Relaxed structures: ZrSe2 on BiClTe

In the stack, the two sheets are strained by up to about 3% to share a cell.

The stack (Bi3Cl3Se8Te3Zr4), relaxed in r2SCAN+rVV10:
21
Lattice="7.4762 0 0 -3.7381 6.4745 0 0 0 24.0648" pbc="T T F"
Cl 2.493 0.006 7.032
Cl 6.226 2.155 7.032
Cl 2.497 4.314 7.032
Bi -0.001 0.001 8.62
Bi 3.739 2.157 8.62
Bi 0.002 4.317 8.616
Te 1.238 2.165 10.362
Te -2.48 4.316 10.354
Te 1.244 6.468 10.365
Se 2.184 1.244 13.909
Se 5.92 1.254 13.903
Se 0.308 4.484 13.895
Se 4.04 4.487 13.917
Zr 0.309 0.172 15.498
Zr 4.049 0.168 15.501
Zr -1.559 3.408 15.501
Zr 2.175 3.407 15.5
Se 0.309 2.329 17.093
Se 4.049 2.327 17.089
Se -1.557 5.566 17.09
Se 2.178 5.565 17.092
